Relaxed structures: I-42d CuInTe2(103) on P-3m1 MgO2H2(0001)

1 cell of CuInTe2(103) on 8 of MgO2H2(0001), with [010] along [11-20]; the film is strained by +0.5% and −3.4% in the plane and +1.0% along its normal. The learned potential PET-MAD placed the film on the substrate, for up to three pairs of terminations. DFT then relaxed up to 6 Å on each side of the interface, with the rest of the substrate held and the rest of the film rigid, and the same atoms of each slab alone.

The interface (14 Cu, 64 H, 14 In, 32 Mg, 64 O and 28 Te atoms), relaxed in r2SCAN+rVV10:
216
Lattice="-6.2395 0 0 3.1197 -10.8071 0 0 0 57.6" pbc="T T F"
H -1.549 -9.916 6.884
H 1.571 -9.916 6.884
H -3.109 -7.214 6.884
H 0.011 -7.214 6.884
H -4.669 -4.512 6.884
H -1.549 -4.512 6.884
H -3.109 -1.811 6.884
H 0.011 -1.811 6.884
O -1.555 -9.911 7.839
O 1.565 -9.911 7.839
O -3.115 -7.209 7.839
O 0.005 -7.209 7.839
O -4.675 -4.507 7.839
O -1.555 -4.507 7.839
O -3.115 -1.805 7.839
O 0.005 -1.805 7.839
Mg -1.555 -8.11 8.862
Mg 1.564 -8.11 8.862
Mg -3.115 -5.408 8.862
Mg 0.005 -5.408 8.862
Mg -4.675 -2.706 8.862
Mg -1.555 -2.706 8.862
Mg -6.235 -0.004 8.862
Mg -3.115 -0.004 8.862
O -3.113 -9.011 9.909
O 0.007 -9.011 9.909
O -1.553 -6.309 9.909
O 1.567 -6.309 9.909
O -3.113 -3.607 9.909
O 0.007 -3.607 9.909
O -4.673 -0.906 9.909
O -1.553 -0.906 9.909
H -3.118 -9.009 10.868
H 0.002 -9.009 10.868
H -1.558 -6.307 10.868
H 1.562 -6.307 10.868
H -3.118 -3.606 10.868
H 0.002 -3.606 10.868
H -4.678 -0.904 10.868
H -1.558 -0.904 10.868
H -1.56 -9.906 11.489
H 1.56 -9.906 11.489
H -3.12 -7.205 11.489
H 0 -7.205 11.489
H -4.68 -4.503 11.489
H -1.56 -4.503 11.489
H -3.12 -1.801 11.489
H 0 -1.801 11.489
O -1.56 -9.906 12.454
O 1.56 -9.906 12.454
O -3.12 -7.205 12.454
O 0 -7.205 12.454
O -4.68 -4.503 12.454
O -1.56 -4.503 12.454
O -3.12 -1.801 12.454
O 0 -1.801 12.454
Mg -1.56 -8.105 13.491
Mg 1.56 -8.105 13.491
Mg -3.12 -5.404 13.491
Mg 0 -5.404 13.491
Mg -4.68 -2.702 13.491
Mg -1.56 -2.702 13.491
Mg -3.12 0 13.491
Mg 0 0 13.491
O -3.12 -9.006 14.529
O 0 -9.006 14.529
O -1.56 -6.304 14.529
O 1.56 -6.304 14.529
O -3.12 -3.602 14.529
O 0 -3.602 14.529
O -4.68 -0.901 14.529
O -1.56 -0.901 14.529
H -3.12 -9.006 15.494
H 0 -9.006 15.494
H -1.56 -6.304 15.494
H 1.56 -6.304 15.494
H -3.12 -3.602 15.494
H 0 -3.602 15.494
H -4.68 -0.901 15.494
H -1.56 -0.901 15.494
H -1.56 -9.906 16.062
H 1.56 -9.906 16.062
H -3.12 -7.205 16.062
H 0 -7.205 16.062
H -4.68 -4.503 16.062
H -1.56 -4.503 16.062
H -3.12 -1.801 16.062
H 0 -1.801 16.062
O -1.56 -9.906 17.027
O 1.56 -9.906 17.027
O -3.12 -7.205 17.027
O 0 -7.205 17.027
O -4.68 -4.503 17.027
O -1.56 -4.503 17.027
O -3.12 -1.801 17.027
O 0 -1.801 17.027
Mg -1.56 -8.105 18.065
Mg 1.56 -8.105 18.065
Mg -3.12 -5.404 18.065
Mg 0 -5.404 18.065
Mg -4.68 -2.702 18.065
Mg -1.56 -2.702 18.065
Mg -3.12 0 18.065
Mg 0 0 18.065
O -3.12 -9.006 19.103
O 0 -9.006 19.103
O -1.56 -6.304 19.103
O 1.56 -6.304 19.103
O -3.12 -3.602 19.103
O 0 -3.602 19.103
O -4.68 -0.901 19.103
O -1.56 -0.901 19.103
H -3.118 -9.005 20.064
H -0.004 -9.008 20.064
H -1.557 -6.297 20.064
H 1.558 -6.324 20.064
H -3.129 -3.588 20.064
H 0.01 -3.611 20.064
H -4.686 -0.907 20.064
H -1.556 -0.886 20.064
H -1.56 -9.902 20.703
H 1.558 -9.889 20.696
H -3.109 -7.205 20.717
H -0.009 -7.212 20.713
H -4.66 -4.545 20.685
H -1.577 -4.504 20.708
H -3.102 -1.783 20.67
H -0.021 -1.795 20.668
O -4.673 -4.517 21.646
O -3.115 -1.799 21.631
O -0.004 -1.795 21.628
O -1.56 -9.901 21.664
O 1.559 -9.901 21.657
O -3.117 -7.208 21.677
O -0.001 -7.209 21.674
O -1.564 -4.51 21.669
Mg -4.68 -2.702 22.65
Mg -1.559 -8.109 22.721
Mg 1.56 -8.108 22.714
Mg -3.12 -5.402 22.72
Mg 0.003 -5.404 22.708
Mg -1.558 -2.699 22.691
Mg -3.12 -0.003 22.696
Mg -0.001 -0.004 22.695
O -3.121 -9.014 23.746
O 0.002 -9.011 23.747
O 1.562 -6.305 23.743
O -3.127 -3.589 23.729
O 0.011 -3.603 23.697
O -4.676 -0.911 23.707
O -1.565 -0.899 23.714
O -1.559 -6.304 23.75
H 0.08 -3.501 24.646
H -3.148 -9.056 24.701
H 0.017 -9.045 24.703
H -1.546 -6.333 24.706
H 1.56 -6.308 24.699
H -3.207 -3.49 24.677
H -4.681 -0.987 24.661
H -1.57 -0.913 24.671
Te -0.088 -1.932 26.888
Te 0.118 -6.627 27.36
In -1.195 -4.203 27.656
Te -3.044 -0.109 28.25
In -1.309 -8.586 28.695
Cu -4.757 -1.934 28.884
Te -3.456 -4.122 29.318
Cu 1.258 -6.191 29.637
Te -3.363 -8.048 30.442
In 1.445 -10.479 30.656
Te 0.168 -1.699 31.113
In -1.732 -3.733 31.517
Te -0.11 -5.992 31.832
Cu -1.707 -7.917 32.414
Te -0.3 -10.002 32.839
Cu -4.825 -1.283 33.265
Te -3.205 -3.168 33.827
In 1.422 -5.421 34.142
Te -3.014 -7.507 34.579
In 1.424 -9.595 35.015
Te -0.084 -1.04 35.33
Cu -1.707 -2.926 35.892
Te -0.3 -5.011 36.317
Cu -1.705 -7.099 36.742
Te -0.086 -8.984 37.305
In -4.818 -0.43 37.619
Te -3.014 -2.516 38.056
In -4.815 -4.605 38.492
Te -3.204 -6.856 38.807
Cu 1.413 -8.743 39.37
Te -0.3 -0.021 39.795
Cu -1.705 -2.108 40.22
Te -0.086 -3.994 40.782
In -1.698 -6.247 41.097
Te 0.106 -8.332 41.534
In -1.696 -10.421 41.97
Te -3.204 -1.866 42.285
Cu -4.826 -3.752 42.848
Te -3.42 -5.837 43.272
Cu 1.415 -7.925 43.698
Te -3.205 -9.81 44.26
In -1.698 -1.256 44.575
Te 0.106 -3.342 45.012
In -1.715 -5.43 45.448
Te -0.085 -7.67 45.742
Cu -1.628 -9.614 46.274
Te -3.433 -0.953 46.784
Cu -5.031 -2.958 47.354
Te -3.226 -4.91 47.737
In 1.271 -7.107 48.132
Te -3.125 -9.23 48.317
In -1.159 -0.981 48.406
Cu -1.26 -5.178 49.314
Cu -1.62 -7.724 49.54
Te 0.081 -2.987 49.668
Te 0.255 -6.695 50.681

The strained slab of I-42d CuInTe2(103) alone (14 Cu, 14 In and 28 Te atoms), relaxed in r2SCAN+rVV10:
56
Lattice="-6.2395 0 0 3.1197 -10.8071 0 0 0 38.4" pbc="T T F"
Te 0.021 -2.049 7.174
Te 0.133 -6.6 7.972
In -1.137 -4.137 8.271
Te -3.111 -0.143 8.842
In -1.269 -8.57 9.275
Cu -4.882 -1.981 9.34
Te -3.427 -4.095 9.884
Cu 1.324 -6.188 10.222
Te -3.346 -8.089 11.001
In 1.437 -10.512 11.203
Te 0.17 -1.729 11.641
In -1.716 -3.759 12.089
Te -0.095 -6.023 12.39
Cu -1.699 -7.955 12.972
Te -0.292 -10.04 13.397
Cu -4.817 -1.321 13.822
Te -3.197 -3.206 14.384
In 1.43 -5.459 14.699
Te -3.006 -7.545 15.136
In 1.432 -9.633 15.572
Te -0.076 -1.078 15.887
Cu -1.699 -2.964 16.45
Te -0.292 -5.05 16.874
Cu -1.697 -7.137 17.3
Te -0.078 -9.022 17.862
In -4.81 -0.469 18.177
Te -3.006 -2.554 18.614
In -4.807 -4.643 19.05
Te -3.196 -6.895 19.365
Cu 1.421 -8.781 19.928
Te -0.292 -0.059 20.352
Cu -1.697 -2.147 20.778
Te -0.078 -4.032 21.34
In -1.69 -6.285 21.655
Te 0.114 -8.371 22.092
In -1.688 -10.459 22.528
Te -3.196 -1.904 22.843
Cu -4.819 -3.79 23.405
Te -3.412 -5.875 23.83
Cu 1.422 -7.963 24.256
Te -3.198 -9.848 24.818
In -1.69 -1.294 25.133
Te 0.114 -3.38 25.57
In -1.707 -5.468 26.006
Te -0.078 -7.708 26.299
Cu -1.62 -9.652 26.832
Te -3.425 -0.991 27.342
Cu -5.023 -2.996 27.912
Te -3.218 -4.948 28.295
In 1.279 -7.145 28.69
Te -3.117 -9.268 28.874
In -1.152 -1.019 28.963
Cu -1.253 -5.216 29.872
Cu -1.612 -7.762 30.098
Te 0.089 -3.025 30.226
Te 0.263 -6.733 31.238

The interface (14 Cu, 64 H, 14 In, 32 Mg, 64 O and 28 Te atoms), relaxed in r2SCAN+rVV10:
216
Lattice="-6.2395 0 0 3.1197 -10.8071 0 0 0 57.6" pbc="T T F"
H -1.549 -9.916 6.944
H 1.571 -9.916 6.944
H -3.109 -7.214 6.944
H 0.011 -7.214 6.944
H -4.669 -4.512 6.944
H -1.549 -4.512 6.944
H -3.109 -1.811 6.944
H 0.011 -1.811 6.944
O -1.555 -9.911 7.898
O 1.565 -9.911 7.898
O -3.115 -7.209 7.898
O 0.005 -7.209 7.898
O -4.675 -4.507 7.898
O -1.555 -4.507 7.898
O -3.115 -1.805 7.898
O 0.005 -1.805 7.898
Mg -1.555 -8.11 8.922
Mg 1.564 -8.11 8.922
Mg -3.115 -5.408 8.922
Mg 0.005 -5.408 8.922
Mg -4.675 -2.706 8.922
Mg -1.555 -2.706 8.922
Mg -6.235 -0.004 8.922
Mg -3.115 -0.004 8.922
O -3.113 -9.011 9.968
O 0.007 -9.011 9.968
O -1.553 -6.309 9.968
O 1.567 -6.309 9.968
O -3.113 -3.607 9.968
O 0.007 -3.607 9.968
O -4.673 -0.906 9.968
O -1.553 -0.906 9.968
H -3.118 -9.009 10.927
H 0.002 -9.009 10.927
H -1.558 -6.307 10.927
H 1.562 -6.307 10.927
H -3.118 -3.606 10.927
H 0.002 -3.606 10.927
H -4.678 -0.904 10.927
H -1.558 -0.904 10.927
H -1.56 -9.906 11.548
H 1.56 -9.906 11.548
H -3.12 -7.205 11.548
H 0 -7.205 11.548
H -4.68 -4.503 11.548
H -1.56 -4.503 11.548
H -3.12 -1.801 11.548
H 0 -1.801 11.548
O -1.56 -9.906 12.513
O 1.56 -9.906 12.513
O -3.12 -7.205 12.513
O 0 -7.205 12.513
O -4.68 -4.503 12.513
O -1.56 -4.503 12.513
O -3.12 -1.801 12.513
O 0 -1.801 12.513
Mg -1.56 -8.105 13.551
Mg 1.56 -8.105 13.551
Mg -3.12 -5.404 13.551
Mg 0 -5.404 13.551
Mg -4.68 -2.702 13.551
Mg -1.56 -2.702 13.551
Mg -3.12 0 13.551
Mg 0 0 13.551
O -3.12 -9.006 14.589
O 0 -9.006 14.589
O -1.56 -6.304 14.589
O 1.56 -6.304 14.589
O -3.12 -3.602 14.589
O 0 -3.602 14.589
O -4.68 -0.901 14.589
O -1.56 -0.901 14.589
H -3.12 -9.006 15.553
H 0 -9.006 15.553
H -1.56 -6.304 15.553
H 1.56 -6.304 15.553
H -3.12 -3.602 15.553
H 0 -3.602 15.553
H -4.68 -0.901 15.553
H -1.56 -0.901 15.553
H -1.56 -9.906 16.122
H 1.56 -9.906 16.122
H -3.12 -7.205 16.122
H 0 -7.205 16.122
H -4.68 -4.503 16.122
H -1.56 -4.503 16.122
H -3.12 -1.801 16.122
H 0 -1.801 16.122
O -1.56 -9.906 17.087
O 1.56 -9.906 17.087
O -3.12 -7.205 17.087
O 0 -7.205 17.087
O -4.68 -4.503 17.087
O -1.56 -4.503 17.087
O -3.12 -1.801 17.087
O 0 -1.801 17.087
Mg -1.56 -8.105 18.125
Mg 1.56 -8.105 18.125
Mg -3.12 -5.404 18.125
Mg 0 -5.404 18.125
Mg -4.68 -2.702 18.125
Mg -1.56 -2.702 18.125
Mg -3.12 0 18.125
Mg 0 0 18.125
O -3.12 -9.006 19.162
O 0 -9.006 19.162
O -1.56 -6.304 19.162
O 1.56 -6.304 19.162
O -3.12 -3.602 19.162
O 0 -3.602 19.162
O -4.68 -0.901 19.162
O -1.56 -0.901 19.162
H -3.12 -9.025 20.123
H -0.002 -9.004 20.123
H -1.558 -6.298 20.123
H 1.558 -6.294 20.123
H -3.121 -3.565 20.123
H -0.002 -3.628 20.123
H -4.7 -0.903 20.123
H -1.544 -0.9 20.123
H 0.002 -7.233 20.726
H -4.651 -4.466 20.726
H -1.595 -4.468 20.728
H -1.534 -9.913 20.757
H 1.529 -9.91 20.758
H -3.124 -7.221 20.762
H -3.122 -1.765 20.775
H -0.005 -1.837 20.757
O -1.555 -9.911 21.718
O 1.55 -9.91 21.719
O -3.122 -7.206 21.723
O -0.001 -7.215 21.687
O -4.676 -4.486 21.686
O -1.567 -4.486 21.688
O -3.122 -1.796 21.736
O -0.003 -1.804 21.718
Mg -3.121 -5.394 22.739
Mg -0.001 -5.396 22.686
Mg -0.002 -0.005 22.743
Mg -1.558 -8.107 22.758
Mg 1.553 -8.107 22.762
Mg -4.682 -2.699 22.769
Mg -1.562 -2.699 22.772
Mg -3.123 0.001 22.788
O -1.541 -6.287 23.748
O -3.122 -9.015 23.778
O -0.003 -8.996 23.803
O 1.541 -6.286 23.751
O -3.123 -3.611 23.793
O -0.001 -3.62 23.782
O -4.691 -0.899 23.802
O -1.555 -0.899 23.802
H -3.115 -9.126 24.728
H -1.437 -6.203 24.695
H 1.435 -6.17 24.694
H -3.137 -3.652 24.749
H 0.004 -3.636 24.739
H -0.005 -8.976 24.76
H -4.733 -0.892 24.758
H -1.524 -0.886 24.758
Te -3.151 -7.101 26.647
Te -0.238 -0.052 27.622
Cu 1.17 -6.079 27.668
Cu 1.58 -8.669 27.963
In -1.537 -2.096 28.752
Te -0.309 -4.614 28.94
In -2.197 -6.705 29.203
Te -0.407 -8.881 29.512
Cu -2.183 -10.798 29.918
Te -3.744 -2.037 30.47
Cu 1.161 -4.159 30.985
Te -3.558 -6.103 31.567
In 1.079 -8.367 31.814
Te 2.914 -10.436 32.254
In -2.007 -1.718 32.691
Te -0.396 -3.97 33.005
Cu -2.019 -5.856 33.568
Te -0.612 -7.941 33.993
Cu -2.017 -10.028 34.418
Te -3.517 -1.106 34.98
In -5.13 -3.36 35.295
Te -3.326 -5.446 35.732
In 1.112 -7.534 36.168
Te 2.724 -9.786 36.483
Cu -2.019 -0.865 37.046
Te -0.612 -2.95 37.47
Cu -2.017 -5.038 37.896
Te -0.398 -6.923 38.458
In -2.01 -9.176 38.773
Te -3.326 -0.455 39.21
In -5.127 -2.543 39.646
Te -3.516 -4.795 39.961
Cu 1.101 -6.681 40.524
Te 2.508 -8.767 40.948
Cu -2.017 -0.047 41.374
Te -0.398 -1.932 41.936
In -2.01 -4.186 42.251
Te -0.206 -6.271 42.688
In -2.008 -8.36 43.124
Te -0.396 -10.612 43.439
Cu -5.138 -1.691 44.001
Te -3.732 -3.776 44.426
Cu 1.103 -5.864 44.852
Te -3.533 -7.798 45.426
In 1.09 -10.059 45.719
Te -0.168 -1.291 46.175
In -2.012 -3.318 46.631
Te -0.55 -5.735 46.822
Cu -2.135 -7.629 47.606
Te -0.615 -9.726 47.918
In -4.682 -5.267 48.521
Cu -5.219 -0.999 48.478
Te -3.442 -2.877 48.992
In 1.679 -9.7 49.529
Te -3.314 -7.232 49.873
Te -0.294 -0.979 50.662

The strained slab of I-42d CuInTe2(103) alone (14 Cu, 14 In and 28 Te atoms), relaxed in r2SCAN+rVV10:
56
Lattice="-6.2395 0 0 3.1197 -10.8071 0 0 0 38.4" pbc="T T F"
Te -3.18 -7.097 7.147
Te -0.235 -0.032 8.227
Cu 1.197 -6.066 8.259
Cu 1.581 -8.646 8.532
In -1.502 -2.072 9.385
Te -0.304 -4.613 9.527
In -2.188 -6.712 9.708
Te -0.405 -8.883 10.085
Cu -5.294 -0.005 10.51
Te -3.746 -2.054 11.057
Cu 1.171 -4.187 11.575
Te -3.53 -6.128 12.108
In 1.087 -8.374 12.391
Te 2.914 -10.459 12.833
In -2.007 -1.74 13.269
Te -0.396 -3.992 13.584
Cu -2.018 -5.878 14.146
Te -0.612 -7.964 14.571
Cu -2.017 -10.051 14.996
Te -3.517 -1.129 15.558
In -5.13 -3.382 15.873
Te -3.326 -5.468 16.31
In 1.112 -7.557 16.747
Te 2.724 -9.809 17.061
Cu -2.019 -0.888 17.624
Te -0.612 -2.973 18.049
Cu -2.017 -5.061 18.474
Te -0.398 -6.946 19.036
In -2.01 -9.199 19.351
Te -3.325 -0.478 19.788
In -5.127 -2.566 20.224
Te -3.516 -4.818 20.539
Cu 1.101 -6.704 21.102
Te 2.508 -8.789 21.526
Cu -2.017 -0.07 21.952
Te -0.398 -1.955 22.514
In -2.01 -4.208 22.829
Te -0.206 -6.294 23.266
In -2.007 -8.383 23.702
Te -0.396 -10.634 24.017
Cu -5.138 -1.714 24.58
Te -3.732 -3.799 25.004
Cu 1.103 -5.886 25.43
Te -3.533 -7.82 26.004
In 1.091 -10.082 26.297
Te -0.168 -1.314 26.753
In -2.012 -3.341 27.209
Te -0.55 -5.758 27.4
Cu -2.135 -7.652 28.184
Te -0.614 -9.749 28.497
In -4.682 -5.29 29.099
Cu -5.219 -1.022 29.056
Te -3.442 -2.9 29.57
In 1.679 -9.723 30.107
Te -3.314 -7.255 30.451
Te -0.294 -1.002 31.24
